Zr5Ni2Pd (P-4m2)

This crystal was modelled from Ti5Pt3 (P-4m2; itself a constructed crystal) by replacing Ti by Zr, then replacing 66.7% of the Pt by Ni in an ordered pattern, then replacing Pt by Pd.

How was it computed?
The geometry is from r2SCAN (VASP, 450 eV cutoff) under symmetry constraints. Values from PBEsol (VASP) and the machine-learned potential SevenNet-0 follow a separate relaxation.

Computing times, on virtual CPUs of a shared AMD EPYC server
Method | k-points | One run
r2SCAN (VASP) | 7×7×7 | 4 min on 4 CPUs
PBEsol (VASP) | 7×7×7 | 3.1 min on 1 CPU
SevenNet-0 | n/a | under 1 s on 1 CPU
One run is the wall time to compute the 8-atom cell from scratch, at fixed geometry with those k-points, plus any analysis of its bands, orbitals and charges, which differs between methods.

The properties listed below are for a state with no moment on Ni. The density of states is a broadened average over interpolated bands, and can be 20% or more from the value at the Fermi level itself.

Where are the atoms?
The crystal is tetragonal (P-4m2). Its primitive cell in JSON:
{"lattice_angstrom": [[5.2894, 0.0, 0.0], [0.0, 5.2894, 0.0], [0.0, 0.0, 5.2273]], "species": ["Zr", "Zr", "Zr", "Zr", "Zr", "Pd", "Ni", "Ni"], "fractional": [[0.0, 0.0, 0.0], [0.2494, 0.5, 0.2612], [0.5, 0.7506, 0.7388], [0.7506, 0.5, 0.2612], [0.5, 0.2494, 0.7388], [0.0, 0.0, 0.5], [0.0, 0.5, 0.7811], [0.5, 0.0, 0.2189]]}

What does the calculation predict?
Formation energy (eV/atom): r2SCAN gives −0.205, PBEsol gives −0.238, SevenNet-0 gives −0.202
Volume per atom (Å³): r2SCAN gives 18.28, PBEsol gives 17.76, SevenNet-0 gives 18.35
Density of states at E_F (states/eV per atom): r2SCAN gives 0.84, PBEsol gives 0.90

It has no band gap in r2SCAN, and the states at the Fermi level are mainly Zr d and Ni d.

What is known of its stability?
At 0 K, SevenNet-0 finds a vibration that is very soft or unstable.